Relaxed structures: I41/amd Mg2NF(001) on P63/mmc MoTe2(0001)

3 cells of Mg2NF(001) on 5 of MoTe2(0001), with [110] along [1-100]; the film is strained by +4.5% and +0.5% in the plane and −2.1% along its normal. The learned potential PET-MAD placed the film on the substrate, for up to three pairs of terminations. DFT then relaxed up to 6 Å on each side of the interface, with the rest of the substrate held and the rest of the film rigid, and the same atoms of each slab alone.

The interface (24 F, 48 Mg, 20 Mo, 24 N and 40 Te atoms), relaxed in r2SCAN+rVV10:
156
Lattice="0 6.1415 0 -8.8645 -3.0708 0 0 0 60.48" pbc="T T F"
Te -7.097 -2.047 7.539
Te -5.324 1.024 7.539
Te -1.778 1.024 7.539
Te -3.551 4.094 7.539
Te -0.005 4.094 7.539
Mo -5.326 -1.023 9.329
Mo -7.099 2.048 9.329
Mo -3.553 2.048 9.329
Mo -0.007 2.048 9.329
Mo -1.78 5.119 9.329
Te -7.098 -2.047 11.122
Te -5.325 1.024 11.122
Te -1.779 1.024 11.122
Te -3.552 4.094 11.122
Te -0.006 4.094 11.122
Te -5.319 -1.024 14.6
Te -7.092 2.047 14.6
Te -3.546 2.047 14.6
Te 0 2.047 14.6
Te -1.773 5.118 14.6
Mo -7.092 -2.047 16.396
Mo -5.319 1.024 16.396
Mo -1.773 1.024 16.396
Mo -3.546 4.094 16.396
Mo 0 4.094 16.396
Te -5.319 -1.024 18.191
Te -7.092 2.047 18.191
Te -3.546 2.047 18.191
Te 0 2.047 18.191
Te -1.773 5.118 18.191
Te -7.092 -2.047 21.72
Te -5.319 1.024 21.72
Te -1.773 1.024 21.72
Te -3.546 4.094 21.72
Te 0 4.094 21.72
Mo -5.319 -1.024 23.515
Mo -7.092 2.047 23.515
Mo -3.546 2.047 23.515
Mo 0 2.047 23.515
Mo -1.773 5.118 23.515
Te -7.092 -2.047 25.311
Te -5.319 1.024 25.311
Te -1.773 1.024 25.311
Te -3.546 4.094 25.311
Te 0 4.094 25.311
Te -5.319 -1.017 28.808
Te -3.546 2.048 28.808
Te -7.094 2.054 28.822
Te -0.004 2.059 28.824
Te -1.776 5.115 28.821
Mo -7.084 -2.032 30.606
Mo -5.311 1.028 30.604
Mo -1.784 1.022 30.609
Mo -3.56 4.088 30.606
Mo -0.001 4.106 30.623
Te -5.32 -1.014 32.406
Te -3.54 2.049 32.41
Te -0.007 2.046 32.385
Te -7.075 2.063 32.398
Te -1.798 5.12 32.401
Mg -8.854 -1.045 35.427
Mg -5.909 2.03 35.427
Mg -2.933 5.095 35.433
N -7.377 0.49 35.669
F -4.421 0.491 35.684
N -1.463 0.491 35.674
F -7.376 3.567 35.706
N -4.421 3.561 35.659
F -1.466 3.559 35.712
Mg -5.896 -1.041 35.937
Mg -2.945 2.021 35.939
Mg -8.853 2.027 35.955
Mg -7.375 0.487 37.767
Mg -1.466 0.493 37.769
Mg -4.421 3.56 37.761
F -5.898 2.026 38.041
F -2.943 5.094 38.038
F -8.852 -1.045 38.061
N -5.895 -1.046 38.096
N -8.852 2.025 38.1
N -2.946 2.025 38.097
Mg -4.42 0.49 38.418
Mg -7.374 3.561 38.418
Mg -1.466 3.56 38.417
Mg -5.898 -1.046 40.198
Mg -8.852 2.025 40.198
Mg -2.943 2.025 40.198
F -7.374 0.489 40.536
N -4.42 0.489 40.538
F -1.464 0.489 40.536
N -7.375 3.56 40.538
F -4.419 3.56 40.536
N -1.465 3.559 40.538
Mg -8.852 -1.046 40.877
Mg -5.897 2.024 40.877
Mg -2.943 5.095 40.877
Mg -4.421 0.489 42.641
Mg -7.376 3.559 42.641
Mg -1.466 3.559 42.641
N -8.852 -1.046 42.981
F -5.897 -1.048 42.982
F -8.852 2.023 42.982
N -5.897 2.024 42.981
F -2.942 2.023 42.982
N -2.942 5.095 42.981
Mg -7.375 0.489 43.321
Mg -1.465 0.488 43.321
Mg -4.42 3.559 43.321
Mg -8.852 -1.046 45.085
Mg -5.898 2.025 45.085
Mg -2.943 5.096 45.085
N -7.375 0.489 45.425
F -4.419 0.489 45.423
N -1.465 0.489 45.425
F -7.374 3.56 45.423
N -4.42 3.56 45.425
F -1.464 3.56 45.423
Mg -5.897 -1.046 45.765
Mg -8.852 2.024 45.765
Mg -2.943 2.024 45.765
Mg -7.376 0.489 47.528
Mg -1.466 0.489 47.528
Mg -4.421 3.56 47.528
F -8.852 -1.048 47.869
N -5.897 -1.046 47.868
N -8.852 2.024 47.868
F -5.897 2.023 47.869
N -2.942 2.024 47.868
F -2.942 5.094 47.869
Mg -4.42 0.488 48.208
Mg -7.375 3.559 48.208
Mg -1.465 3.559 48.208
Mg -5.898 -1.046 49.965
Mg -8.853 2.025 49.965
Mg -2.943 2.025 49.965
F -7.376 0.489 50.293
N -4.42 0.488 50.306
F -1.466 0.489 50.293
N -7.374 3.559 50.306
F -4.421 3.56 50.293
N -1.465 3.559 50.306
Mg -8.853 -1.047 50.644
Mg -5.898 2.024 50.644
Mg -2.943 5.095 50.644
Mg -4.423 0.488 52.475
Mg -7.378 3.559 52.475
Mg -1.468 3.559 52.475
N -8.853 -1.046 52.737
N -5.898 2.024 52.737
N -2.943 5.095 52.737
F -5.899 -1.048 52.824
F -8.854 2.023 52.824
F -2.944 2.023 52.824
Mg -7.378 0.49 52.963
Mg -1.469 0.49 52.963
Mg -4.424 3.561 52.963

The strained slab of I41/amd Mg2NF(001) alone (24 F, 48 Mg and 24 N atoms), relaxed in r2SCAN+rVV10:
96
Lattice="0 6.1415 0 -8.8645 -3.0708 0 0 0 30.72" pbc="T T F"
Mg -8.851 -1.051 6.613
Mg -5.897 2.02 6.611
Mg -2.942 5.09 6.614
N -7.374 0.484 6.817
F -4.419 0.483 6.779
N -1.464 0.484 6.817
F -7.374 3.555 6.778
N -4.419 3.554 6.817
F -1.464 3.555 6.781
Mg -5.897 -1.051 7.091
Mg -8.851 2.02 7.091
Mg -2.942 2.019 7.092
Mg -7.373 0.485 8.915
Mg -1.464 0.484 8.915
Mg -4.419 3.554 8.915
F -8.851 -1.051 9.201
F -5.896 2.019 9.206
F -2.941 5.09 9.2
N -5.896 -1.051 9.252
N -8.851 2.02 9.252
N -2.941 2.019 9.252
Mg -4.418 0.484 9.587
Mg -7.373 3.555 9.588
Mg -1.464 3.555 9.587
Mg -5.896 -1.051 11.357
Mg -8.851 2.02 11.357
Mg -2.941 2.02 11.357
F -7.372 0.484 11.695
N -4.418 0.484 11.697
F -1.463 0.484 11.695
N -7.373 3.554 11.697
F -4.418 3.555 11.695
N -1.463 3.554 11.697
Mg -8.85 -1.052 12.037
Mg -5.896 2.019 12.037
Mg -2.941 5.09 12.037
Mg -4.419 0.484 13.8
Mg -7.374 3.554 13.8
Mg -1.464 3.554 13.8
N -8.85 -1.052 14.14
F -5.895 -1.053 14.14
F -8.85 2.018 14.14
N -5.896 2.019 14.14
F -2.94 2.018 14.14
N -2.941 5.09 14.14
Mg -7.373 0.483 14.48
Mg -1.463 0.483 14.48
Mg -4.418 3.554 14.48
Mg -8.851 -1.051 16.244
Mg -5.896 2.02 16.244
Mg -2.941 5.091 16.244
N -7.373 0.484 16.584
F -4.418 0.484 16.582
N -1.463 0.484 16.584
F -7.372 3.555 16.582
N -4.418 3.554 16.584
F -1.463 3.555 16.582
Mg -5.896 -1.052 16.924
Mg -8.85 2.019 16.924
Mg -2.941 2.019 16.924
Mg -7.374 0.484 18.687
Mg -1.464 0.484 18.687
Mg -4.419 3.554 18.687
F -8.85 -1.053 19.028
N -5.896 -1.052 19.027
N -8.85 2.019 19.027
F -5.895 2.018 19.028
N -2.941 2.019 19.027
F -2.94 5.089 19.028
Mg -4.418 0.483 19.367
Mg -7.373 3.554 19.367
Mg -1.463 3.554 19.367
Mg -5.896 -1.051 21.124
Mg -8.851 2.02 21.124
Mg -2.942 2.02 21.124
F -7.374 0.484 21.452
N -4.418 0.483 21.465
F -1.464 0.484 21.452
N -7.372 3.554 21.465
F -4.419 3.555 21.452
N -1.463 3.554 21.465
Mg -8.851 -1.052 21.803
Mg -5.896 2.019 21.803
Mg -2.941 5.09 21.803
Mg -4.421 0.483 23.634
Mg -7.376 3.554 23.634
Mg -1.466 3.554 23.634
N -8.851 -1.052 23.896
N -5.896 2.019 23.896
N -2.941 5.09 23.896
F -5.897 -1.053 23.983
F -8.852 2.018 23.983
F -2.942 2.018 23.983
Mg -7.377 0.485 24.122
Mg -1.467 0.485 24.122
Mg -4.422 3.556 24.122
